Relaxed structures from a DFT study of these cases:
- an O vacancy with added N near the interface of amorphous Al2O3 on amorphous InGa3Zn2O8
- an O vacancy near the interface of amorphous Al2O3 on amorphous InGa3Zn2O8

They can include metastable forms and reference structures, such as a clean host or a free molecule. Learned potentials proposed many of the starting structures, and made any amorphous part.

A periodic cell (Al52Ga30In10NO157Zn20, charge +4, net moment 1 μB), relaxed in r2SCAN:
270
Lattice="11 0 0 0 11 0 0 0 25.3497" pbc="T T T"
Ga 8.283 3.834 0.225
O 7.779 9.343 0.217
O 0.25 9.882 0.279
In 2.467 3.869 0.432
Zn 7.308 0.246 0.615
Zn 3.586 0.703 0.722
O 5.555 7.142 0.688
Ga 9.523 9.105 0.888
Ga 5.499 5.186 0.954
Ga 3.426 7.283 0.983
O 8.877 5.425 1.086
O 5.757 3.17 1.208
O 3.643 5.423 1.172
In 10.92 6.173 1.217
O 1.494 7.699 1.192
O 8.988 2.798 1.594
O 0.356 0.989 1.733
O 2.952 2.293 1.743
Zn 10.924 2.862 1.673
Zn 1.45 9.632 1.852
O 3.194 10.328 2.006
O 8.93 10.521 2.129
O 6.208 0.346 2.25
O 0.714 4.471 2.331
O 9.789 7.77 2.273
Ga 6.025 2.109 2.64
Zn 8.202 6.436 2.63
O 5.976 5.487 2.794
O 3.917 7.847 2.756
Ga 10.255 0.376 3.064
O 7.186 8.001 3.11
Zn 8.679 3.777 3.167
Ga 5.57 7.254 3.344
Ga 2.788 1.983 3.508
O 0.32 9.802 3.508
In 7.27 10.004 3.475
Ga 3.85 9.948 3.63
O 4.622 2.545 3.905
O 7.301 2.547 3.896
Zn 4.717 4.596 3.908
O 0.896 6.73 3.879
Ga 10.623 8.043 3.886
Ga 1.198 4.827 4.066
O 8.741 5.334 4.196
Zn 2.759 7.128 4.246
O 10.057 1.795 4.261
O 2.872 0.44 4.526
O 5.431 9.787 4.549
O 1.725 2.954 4.623
O 3.047 5.216 4.641
O 2.957 8.875 5.048
Zn 1.4 10.113 5.019
O 8.597 10.698 4.972
Ga 8.339 1.574 5.098
O 5.177 7.142 5.202
Ga 5.461 2.502 5.582
O 10.194 8.19 5.638
O 5.898 4.279 5.657
Zn 10.882 2.789 5.795
O 0.463 4.725 5.823
O 6.663 1.213 6.035
Ga 4.609 8.757 6.005
In 7.895 5.017 6.068
O 8.799 2.933 6.394
In 2.411 4.033 6.532
Zn 10.855 6.456 6.539
Zn 2.702 0.787 6.593
Zn 4.901 5.824 6.558
In 9.143 9.624 6.717
O 4.027 2.315 6.841
O 1.182 10.539 6.829
O 4.456 10.485 7.031
Ga 6.281 10.856 7.199
O 9.188 5.963 7.338
O 7.135 9.25 7.282
O 1.208 2.425 7.382
O 1.448 7.182 7.395
Ga 1.116 8.922 7.716
O 3.572 5.16 7.763
O 6.468 5.843 7.771
O 4.42 8.043 7.798
O 9.18 0.353 8.064
In 8.207 2.23 8.296
O 10.341 8.963 8.379
O 6.314 1.157 8.611
Ga 4.598 1.899 8.588
Zn 2.931 6.796 8.659
In 6.336 7.794 8.807
Ga 4.058 9.771 8.783
Zn 9.075 5.196 9.049
Ga 0.584 2.683 9.08
O 2.297 9.266 9.089
Ga 5.827 4.821 9.21
O 3.57 0.616 9.346
O 9.874 3.285 9.261
O 7.463 3.923 9.48
O 4.699 3.368 9.668
Ga 9.761 0.041 9.802
Ga 9.731 7.929 9.753
O 5.625 9.608 9.79
O 8.01 7.343 9.942
O 1.689 3.92 9.968
O 5.09 6.302 10.022
Zn 1.837 10.888 10.028
O 0.354 1.08 10.167
O 10.378 6.269 10.155
Zn 6.574 0.189 10.454
O 8.373 1.077 10.55
O 2.417 6.981 10.747
Ga 3.288 3.474 10.834
O 9.915 9.489 10.881
In 8.803 3.037 11.211
In 0.951 5.491 11.174
O 2.604 10.084 11.625
O 2.711 1.946 11.677
Ga 4.379 6.532 11.735
Zn 7.782 6.53 11.726
Zn 3.925 0.354 11.806
O 5.606 1.114 11.867
Ga 2.215 8.389 12.026
O 10.713 3.281 12.069
O 3.588 4.803 12.065
Ga 0.961 1.909 12.234
O 8.221 4.727 12.201
O 6.046 7.108 12.383
Ga 9.856 9.073 12.692
O 0.536 8.227 12.986
N 0.4 0.164 13.122
O 3.525 7.604 13.06
O 8.477 7.986 13.08
O 0.528 5.541 13.208
Ga 6.27 1.782 13.407
O 8.137 2.098 13.529
O 6.055 3.612 13.597
Ga 6.65 8.345 13.6
O 10.078 10.78 13.625
Zn 4.218 4.168 13.75
Al 7.799 4.165 13.822
O 6.573 10.141 13.832
O 1.349 10.743 13.828
O 1.184 2.617 13.922
Al 0.035 3.978 13.868
Al 0.606 6.947 14.264
O 9.437 4.036 14.643
Ga 9.209 1.177 14.78
O 7.42 5.644 14.788
Al 3.7 7.522 14.894
O 4.192 5.717 15.016
O 5.542 1.393 15.123
O 2.038 6.764 15.204
O 5.774 7.656 15.16
O 3.337 9.29 15.206
O 3.267 3.407 15.412
O 10.323 7.16 15.446
Al 6.391 10.845 15.404
Al 1.967 10.351 15.517
Al 1.458 2.497 15.705
O 0.798 4.261 15.704
Al 5.835 5.827 15.684
Al 2.505 5.097 15.797
Al 8.7 6.432 15.757
O 10.489 1.934 15.884
O 8.059 0.284 15.952
O 2.275 0.98 16.008
Al 4.756 2.697 16.162
O 8.318 8.212 16.172
O 0.493 9.616 16.215
Al 9.779 3.571 16.429
O 5.791 4.129 16.478
Al 10.021 8.665 16.468
O 5.721 9.774 16.594
Al 6.635 8.221 16.813
O 8.079 2.802 16.939
Al 4.081 9.294 16.909
O 8.953 5.14 16.962
O 3.995 7.566 17.017
O 6.714 6.375 17.207
Al 7.3 4.352 17.399
O 2.769 10.195 17.525
Al 7.962 1.162 17.559
O 2.559 5.233 17.551
O 4.325 1.93 17.652
O 1.544 2.568 17.74
Al 2.683 1.069 17.913
Al 1.129 9.582 17.988
O 10.323 3.442 18.207
Al 2.84 6.878 18.151
O 1.391 7.884 18.284
O 10.197 9.024 18.288
O 6.543 0.561 18.365
Al 1.256 4.293 18.404
O 9.408 0.789 18.485
O 6.926 8.5 18.54
O 0.899 0.217 18.622
Al 10.945 1.797 18.569
O 0.161 5.669 18.63
Al 9.493 4.992 19.004
Al 7.281 6.778 18.995
O 7.536 4.707 19.113
O 9.029 6.79 19.132
Al 10.779 7.333 19.106
Al 5.159 1.497 19.219
Al 9.478 10.281 19.436
O 4.631 9.296 19.465
O 3.373 0.898 19.635
Al 6.376 9.934 19.56
O 3.477 6.718 19.761
O 1.961 4.208 20.091
O 5.968 6.369 20.109
O 6.005 2.801 20.178
O 0.501 1.905 20.275
O 8.002 10.21 20.29
Al 1.03 0.162 20.522
Al 6.156 4.604 20.55
Al 4.882 7.785 20.53
O 2.097 9.702 20.54
O 5.621 0.357 20.62
O 9.847 4.657 20.718
Al 3.809 10.431 20.653
O 0.195 7.428 20.793
O 10.494 10.315 20.822
Al 3.002 5.453 20.872
Al 1.383 2.998 21.273
O 6.277 8.719 21.294
O 4.417 4.534 21.409
Al 6.614 1.647 21.548
Al 0.116 5.744 21.644
Al 1.756 8.13 21.564
O 3.639 8.209 21.831
O 8.29 2.315 21.943
Al 7.637 9.601 21.921
O 7.215 4.838 22.032
O 1.88 6.236 21.975
Al 8.867 4.145 22.111
O 1.054 0.391 22.309
O 2.742 2.394 22.267
O 0.532 3.985 22.418
O 3.918 10.873 22.495
Al 10.653 10.175 22.636
Al 4.178 3.33 22.682
O 9.117 9.032 22.739
O 7.052 0.103 22.793
O 5.65 2.381 22.873
O 9.825 5.911 22.881
Al 2.529 0.787 23.078
O 0.862 8.825 23.05
Al 6.584 5.733 23.427
O 5.02 6.376 23.368
Al 4.222 7.888 23.446
Al 9.277 7.426 23.55
Al 5.391 10.785 23.511
Al 8.682 1.642 23.554
O 10.018 0.506 23.917
O 9.299 3.528 23.904
O 7.589 7.091 23.989
O 5.445 9.092 24.047
Al 0.058 3.962 24.074
O 4.058 3.428 24.449
O 2.933 8.024 24.643
O 2.161 0.516 24.746
Al 5.718 2.56 24.77
O 6.644 4.549 24.805
Al 1.092 8.372 24.782
O 7.53 1.924 24.89
O 5.189 0.786 24.967
O 0.92 5.167 25.005
O 10.292 7.697 24.985
Al 6.593 8.156 25.031
O 0.592 2.599 25.073
Al 0.443 0.741 25.24

A periodic cell (Al52Ga30In10NO157Zn20, charge +4, net moment 1 μB), relaxed in r2SCAN:
270
Lattice="11 0 0 0 11 0 0 0 25.3497" pbc="T T T"
Ga 8.318 3.807 0.197
O 7.801 9.348 0.237
O 0.253 9.874 0.284
In 2.474 3.864 0.447
Zn 7.42 0.277 0.707
Zn 3.587 0.697 0.719
O 5.584 7.138 0.762
Ga 9.537 9.087 0.9
Ga 5.511 5.174 0.97
Ga 3.414 7.27 1.01
O 5.745 3.155 1.223
O 3.652 5.415 1.201
O 8.884 5.378 1.158
In 10.918 6.149 1.226
O 1.486 7.688 1.217
O 8.981 2.756 1.588
O 0.359 0.975 1.729
Zn 10.916 2.85 1.659
O 2.946 2.282 1.752
Zn 1.452 9.633 1.855
O 3.194 10.331 2.016
O 8.926 10.519 2.149
O 6.214 0.332 2.265
O 0.719 4.444 2.344
O 9.786 7.758 2.286
Ga 6.016 2.096 2.655
Zn 8.207 6.433 2.665
O 5.974 5.457 2.821
O 3.905 7.847 2.779
Ga 10.266 0.372 3.066
Zn 8.658 3.785 3.131
O 7.184 7.986 3.159
Ga 5.563 7.228 3.33
Ga 2.776 1.958 3.514
O 0.312 9.786 3.512
In 7.256 9.988 3.505
Ga 3.838 9.919 3.638
O 4.611 2.517 3.923
O 7.307 2.538 3.896
Zn 4.701 4.569 3.916
O 0.888 6.698 3.903
Ga 10.627 8.022 3.893
Ga 1.19 4.792 4.086
O 8.74 5.307 4.221
O 10.061 1.755 4.291
Zn 2.754 7.097 4.266
O 2.856 0.415 4.536
O 5.411 9.784 4.582
O 1.723 2.92 4.651
O 3.036 5.184 4.664
Zn 1.383 10.095 5.027
O 8.566 10.681 5.008
Ga 8.329 1.562 5.101
O 2.934 8.851 5.062
O 5.151 7.12 5.197
Ga 5.427 2.48 5.608
O 10.18 8.161 5.64
O 5.887 4.247 5.673
Zn 10.869 2.753 5.823
O 0.454 4.686 5.845
O 6.645 1.203 6.044
Ga 4.585 8.727 6.011
In 7.89 4.976 6.084
O 8.789 2.894 6.423
Zn 4.892 5.798 6.548
Zn 10.839 6.426 6.538
Zn 2.681 0.761 6.591
In 2.392 3.995 6.564
In 9.134 9.597 6.73
O 1.178 10.501 6.845
O 4.005 2.274 6.877
O 4.424 10.46 7.059
Ga 6.253 10.826 7.174
O 7.118 9.23 7.297
O 1.185 2.377 7.422
O 9.187 5.915 7.367
O 1.46 7.131 7.381
Ga 1.123 8.87 7.703
O 3.588 5.112 7.775
O 6.457 5.813 7.774
O 4.404 8.011 7.804
O 9.204 0.309 8.103
In 8.18 2.168 8.316
O 10.346 8.881 8.343
O 6.288 1.095 8.62
Ga 4.577 1.843 8.623
Zn 2.92 6.737 8.668
In 6.321 7.76 8.803
Ga 4.043 9.726 8.798
Ga 0.562 2.622 9.127
Zn 9.068 5.11 9.059
O 2.281 9.221 9.104
Ga 5.793 4.77 9.191
O 9.846 3.206 9.301
O 3.547 0.568 9.418
O 7.431 3.872 9.481
O 4.664 3.322 9.694
Ga 9.736 7.862 9.71
O 5.583 9.55 9.837
Ga 9.734 0.004 9.853
O 7.999 7.364 9.934
O 1.667 3.881 9.958
O 5.07 6.255 10.015
Zn 1.781 10.807 10.044
O 10.342 6.206 10.183
O 0.334 1.026 10.286
Zn 6.552 0.13 10.473
O 8.333 1.024 10.563
O 2.37 6.934 10.716
Ga 3.239 3.413 10.847
O 9.974 9.423 10.857
In 0.93 5.431 11.199
In 8.788 2.975 11.255
Zn 3.879 0.318 11.702
Ga 4.399 6.473 11.728
Zn 7.808 6.519 11.689
O 2.524 10.056 11.698
O 5.524 1.154 11.781
O 2.666 1.917 11.754
O 3.476 4.793 12.045
Ga 2.221 8.318 11.994
O 10.734 3.241 12.072
O 8.262 4.737 12.18
Ga 0.917 1.791 12.34
O 6.062 7.058 12.365
Ga 9.937 8.946 12.648
O 3.535 7.545 13.032
O 8.486 7.976 13.04
O 0.582 8.107 12.981
O 0.441 5.49 13.239
O 9.967 0.713 13.25
Ga 6.081 1.939 13.291
O 7.914 2.267 13.4
O 5.905 3.77 13.539
Ga 6.651 8.35 13.531
N 10.595 10.602 13.584
O 0.918 10.83 13.605
O 6.539 10.139 13.717
Al 0.002 3.912 13.841
Zn 4.047 4.205 13.755
Al 7.716 4.176 13.753
O 1.142 2.569 13.983
Al 0.55 6.884 14.298
O 9.397 3.737 14.638
Ga 9.116 1.641 14.792
O 7.476 5.638 14.76
Al 3.654 7.495 14.861
O 5.492 1.457 15.025
O 4.176 5.722 15.047
O 5.772 7.663 15.099
O 3.201 9.313 15.056
O 2.007 6.727 15.194
Al 1.812 10.402 15.188
Al 6.416 10.927 15.25
O 3.219 3.42 15.439
O 10.269 7.176 15.467
Al 5.859 5.828 15.613
O 0.728 4.259 15.745
O 8.049 0.446 15.819
Al 1.419 2.452 15.766
Al 2.468 5.093 15.839
O 2.251 0.903 15.933
Al 8.603 6.518 15.852
O 10.535 1.927 16.058
Al 4.754 2.734 16.133
O 8.292 8.345 16.119
O 0.506 9.635 16.123
Al 10.01 8.723 16.43
O 5.692 9.865 16.441
Al 9.913 3.634 16.49
O 5.83 4.148 16.453
Al 6.586 8.307 16.726
Al 4.027 9.399 16.665
O 8.999 5.147 16.924
O 3.983 7.668 16.923
O 8.139 2.816 16.958
O 6.822 6.438 17.095
Al 7.351 4.348 17.373
Al 8 1.161 17.507
O 4.351 1.933 17.61
O 2.571 5.279 17.574
O 2.891 10.211 17.616
O 1.599 2.566 17.719
Al 2.725 1.041 17.911
Al 1.203 9.622 17.877
Al 2.891 6.95 18.133
O 1.418 7.927 18.226
O 10.222 9.06 18.231
O 6.567 0.576 18.317
O 10.386 3.477 18.264
Al 1.274 4.307 18.437
O 9.404 0.771 18.491
Al 10.963 1.784 18.523
O 6.878 8.558 18.453
O 0.939 0.218 18.589
O 0.183 5.699 18.645
Al 7.298 6.847 18.932
Al 9.509 5.04 19.026
O 7.562 4.771 19.07
O 9.049 6.853 19.065
Al 10.823 7.381 19.065
Al 5.178 1.55 19.197
Al 6.403 10.049 19.442
Al 9.485 10.255 19.429
O 3.446 0.935 19.638
O 4.742 9.337 19.634
O 3.503 6.769 19.751
O 6.011 2.894 20.117
O 1.991 4.21 20.096
O 5.997 6.426 20.054
O 0.54 1.903 20.24
O 7.993 10.074 20.267
Al 1.037 0.162 20.515
Al 6.176 4.686 20.538
O 5.739 0.448 20.613
Al 4.942 7.82 20.628
O 2.141 9.735 20.57
O 9.827 4.691 20.729
Al 3.83 10.473 20.677
O 0.226 7.475 20.756
O 10.497 10.328 20.815
Al 3.012 5.49 20.851
Al 1.387 3.001 21.274
O 4.437 4.592 21.411
Al 6.605 1.791 21.491
Al 0.113 5.781 21.626
Al 1.782 8.142 21.572
O 6.295 8.574 21.576
O 3.638 8.176 21.885
Al 7.653 9.542 21.935
O 8.285 2.315 21.965
O 7.223 4.866 22.034
O 1.873 6.24 21.954
Al 8.886 4.162 22.161
O 1.072 0.404 22.304
O 2.76 2.415 22.267
O 0.516 3.987 22.406
O 3.973 10.901 22.49
Al 10.678 10.164 22.633
Al 4.181 3.381 22.689
O 9.151 9.026 22.741
O 9.842 5.98 22.846
O 7.146 0.079 22.865
O 5.662 2.429 22.858
Al 2.554 0.799 23.076
O 0.885 8.826 23.06
Al 8.501 1.354 23.476
Al 6.604 5.738 23.46
O 5.029 6.362 23.461
Al 4.244 7.885 23.492
Al 5.425 10.774 23.545
Al 9.28 7.439 23.572
O 9.999 0.458 23.894
O 9.302 3.67 23.926
Al 0.062 3.953 24.072
O 7.608 7.082 24.057
O 5.42 9.108 24.151
O 4.062 3.449 24.455
O 2.162 0.506 24.737
O 2.934 8.006 24.673
Al 5.723 2.574 24.778
O 6.651 4.527 24.823
Al 1.098 8.359 24.793
O 5.167 0.822 24.947
O 7.54 1.898 24.882
O 0.934 5.151 25.015
O 10.305 7.684 25.005
O 0.582 2.581 25.066
Al 6.601 8.157 25.083
Al 0.438 0.732 25.224

A periodic cell (Al52Ga30In10NO157Zn20, charge +3), relaxed in r2SCAN:
270
Lattice="11 0 0 0 11 0 0 0 25.3497" pbc="T T T"
Ga 8.327 3.804 0.2
O 7.811 9.365 0.229
O 0.228 9.896 0.271
In 2.468 3.887 0.448
Zn 7.448 0.29 0.719
Zn 3.571 0.738 0.708
O 5.802 7.135 0.933
Ga 9.528 9.091 0.916
Ga 5.533 5.176 0.962
Ga 3.234 7.266 1.025
O 3.668 5.462 1.15
O 5.722 3.145 1.221
O 8.864 5.379 1.177
In 10.873 6.144 1.213
O 1.397 7.722 1.218
O 8.994 2.756 1.588
O 0.347 0.977 1.724
Zn 10.932 2.863 1.681
O 2.927 2.315 1.761
Zn 1.419 9.72 1.849
O 3.168 10.388 2.014
O 6.216 0.33 2.248
O 8.923 10.528 2.152
O 0.729 4.472 2.349
O 9.787 7.76 2.308
Ga 6.007 2.089 2.655
Zn 8.217 6.437 2.716
O 3.869 7.883 2.689
O 5.981 5.418 2.818
Ga 10.254 0.388 3.08
Zn 8.656 3.767 3.146
Ga 5.575 7.253 3.061
O 7.212 7.987 3.28
Ga 2.759 1.986 3.525
O 0.312 9.81 3.526
In 7.247 10.003 3.521
Ga 3.801 9.979 3.639
O 4.609 2.499 3.935
O 7.306 2.512 3.891
Zn 4.738 4.564 3.936
O 0.975 6.727 3.892
Ga 10.682 8.017 3.894
Ga 1.214 4.828 4.099
O 8.76 5.287 4.235
O 10.066 1.79 4.281
Zn 2.863 7.102 4.278
O 2.802 0.442 4.543
O 1.704 2.954 4.646
O 5.385 9.878 4.572
O 3.072 5.165 4.696
O 5.032 7.178 5.027
O 2.921 8.897 5.029
O 8.592 10.695 4.994
Ga 8.349 1.577 5.12
Zn 1.336 10.078 5.089
Ga 5.439 2.473 5.619
O 5.909 4.236 5.673
O 10.265 8.179 5.654
Zn 10.862 2.817 5.837
O 0.509 4.742 5.87
Ga 4.588 8.769 5.963
O 6.676 1.225 6.084
In 7.905 5 6.111
O 8.821 2.912 6.42
Zn 4.905 5.881 6.391
Zn 2.739 0.725 6.585
In 2.432 3.992 6.584
Zn 10.883 6.446 6.624
In 9.152 9.592 6.715
O 4.008 2.271 6.887
O 1.252 10.473 6.919
O 4.44 10.493 7.062
Ga 6.277 10.837 7.203
O 7.126 9.232 7.257
O 1.157 2.447 7.429
O 9.214 5.923 7.383
O 1.511 7.119 7.497
O 6.427 5.951 7.633
O 3.755 5.085 7.75
O 4.384 8.059 7.745
Ga 1.16 8.861 7.823
O 9.152 0.318 8.055
In 8.144 2.208 8.325
O 10.347 8.888 8.358
O 6.278 1.083 8.648
Ga 4.574 1.837 8.651
Zn 3.037 6.72 8.717
In 6.317 7.775 8.761
Ga 4.046 9.736 8.799
Ga 5.58 4.814 8.948
Ga 0.502 2.678 9.123
Zn 8.883 5.173 9.098
O 7.258 3.943 9.207
O 2.303 9.232 9.239
O 9.771 3.245 9.362
O 3.583 0.546 9.458
O 4.603 3.319 9.696
Ga 9.688 7.857 9.721
O 5.604 9.529 9.814
Ga 9.734 10.976 9.787
O 4.953 6.305 9.91
O 7.975 7.217 9.86
O 1.654 3.914 9.954
Zn 1.834 10.875 10.135
O 0.313 1.03 10.156
O 10.305 6.206 10.174
Zn 6.543 0.114 10.477
O 8.334 1.004 10.531
O 2.38 6.923 10.766
O 9.835 9.407 10.824
Ga 3.205 3.417 10.875
In 0.886 5.457 11.178
In 8.9 2.838 11.356
Zn 7.826 6.433 11.674
Ga 4.388 6.472 11.693
O 2.634 1.907 11.755
Zn 3.904 0.352 11.86
O 5.603 1.083 11.881
O 2.458 10.163 11.885
Ga 2.228 8.366 12.001
O 10.812 3.205 12.084
O 3.618 4.747 12.074
O 8.283 4.619 12.167
Ga 0.876 1.67 12.307
O 6.071 6.978 12.335
Ga 9.908 9.033 12.654
O 10.853 0.079 12.77
O 8.486 7.898 12.916
O 0.587 8.149 12.944
O 3.591 7.61 12.992
O 0.463 5.458 13.209
Ga 6.391 1.717 13.383
O 8.276 1.889 13.467
Ga 6.706 8.281 13.51
O 6.173 3.553 13.609
Zn 4.322 4.121 13.725
Al 7.854 4.196 13.822
O 6.632 10.086 13.781
Al 0.063 3.871 13.882
O 1.004 2.345 14.031
Al 0.572 6.885 14.233
N 10.836 10.953 14.205
O 9.905 9.814 14.395
O 9.442 3.847 14.674
O 7.481 5.663 14.771
Al 3.664 7.506 14.815
Ga 9.414 1.212 14.869
O 4.212 5.693 14.969
O 3.13 9.363 15.004
O 5.618 1.371 15.088
O 2.042 6.708 15.109
O 5.762 7.649 15.076
Al 1.681 10.427 15.172
Al 6.503 10.835 15.339
O 3.307 3.354 15.355
O 10.292 7.169 15.396
O 0.865 4.23 15.627
Al 5.857 5.831 15.62
Al 2.542 5.067 15.748
Al 1.458 2.453 15.782
Al 8.685 6.505 15.811
O 8.121 0.336 15.968
O 2.23 0.875 15.954
Al 4.806 2.671 16.117
O 8.257 8.256 16.112
Al 9.977 8.855 16.142
O 10.528 1.954 16.212
O 0.618 9.543 16.224
O 5.813 4.134 16.437
Al 9.752 3.58 16.512
O 5.668 9.814 16.468
Al 3.971 9.425 16.6
Al 6.556 8.251 16.735
O 3.936 7.681 16.849
O 8.076 2.839 17.032
O 8.95 5.163 16.958
O 6.697 6.4 17.163
Al 7.282 4.394 17.413
O 2.571 5.284 17.504
Al 7.993 1.179 17.567
O 4.346 1.923 17.609
O 1.62 2.585 17.713
O 2.933 10.204 17.68
Al 2.719 1.026 17.921
Al 1.22 9.602 17.913
Al 2.89 6.947 18.098
O 10.196 9.073 18.187
O 6.542 0.584 18.329
O 10.381 3.508 18.253
O 1.443 7.925 18.301
Al 1.271 4.332 18.392
Al 10.957 1.798 18.481
O 6.859 8.555 18.457
O 0.949 0.23 18.581
O 9.39 0.797 18.554
O 0.175 5.724 18.633
Al 9.504 5.059 19.017
Al 7.281 6.856 18.952
Al 10.79 7.42 19.02
O 7.528 4.785 19.111
O 9.026 6.853 19.09
Al 5.157 1.567 19.206
Al 6.394 10.064 19.413
Al 9.472 10.225 19.407
O 3.438 0.96 19.661
O 3.537 6.761 19.713
O 4.759 9.347 19.695
O 5.973 2.922 20.129
O 1.999 4.224 20.061
O 6.013 6.46 20.12
O 0.537 1.921 20.217
O 7.971 10.04 20.266
Al 1.02 0.181 20.499
O 5.738 0.472 20.626
Al 6.173 4.712 20.555
O 2.14 9.751 20.589
O 9.81 4.694 20.724
O 0.187 7.501 20.735
Al 4.939 7.832 20.664
Al 3.826 10.498 20.685
Al 3.004 5.51 20.821
O 10.483 10.34 20.801
Al 1.386 3.021 21.243
Al 6.58 1.822 21.491
O 4.427 4.645 21.452
Al 0.087 5.807 21.584
Al 1.753 8.148 21.552
O 6.253 8.564 21.7
O 1.843 6.25 21.909
O 3.617 8.125 21.91
Al 7.63 9.542 21.94
O 8.263 2.323 21.975
O 7.211 4.874 22.058
Al 8.879 4.173 22.163
O 1.057 0.42 22.295
O 2.755 2.425 22.253
O 0.518 3.996 22.39
O 3.963 10.893 22.506
Al 10.663 10.18 22.611
Al 4.164 3.399 22.694
O 9.141 9.043 22.735
O 9.844 5.997 22.834
O 7.132 0.07 22.89
O 5.651 2.456 22.864
O 0.861 8.836 23.049
Al 2.542 0.811 23.066
Al 8.472 1.337 23.469
Al 6.601 5.746 23.484
Al 4.226 7.894 23.527
O 5.034 6.384 23.645
Al 9.275 7.456 23.553
Al 5.413 10.753 23.567
O 9.987 0.476 23.883
O 9.303 3.704 23.927
Al 0.066 3.975 24.055
O 7.615 7.089 24.052
O 5.383 9.107 24.238
O 4.045 3.456 24.459
O 2.141 0.53 24.73
O 2.886 8.017 24.684
Al 5.715 2.579 24.777
O 6.657 4.518 24.831
Al 1.047 8.386 24.783
O 5.147 0.837 24.938
O 7.538 1.904 24.884
O 0.934 5.175 25.01
O 10.277 7.695 25.002
O 0.57 2.607 25.069
Al 6.622 8.153 25.099
Al 0.414 0.758 25.209
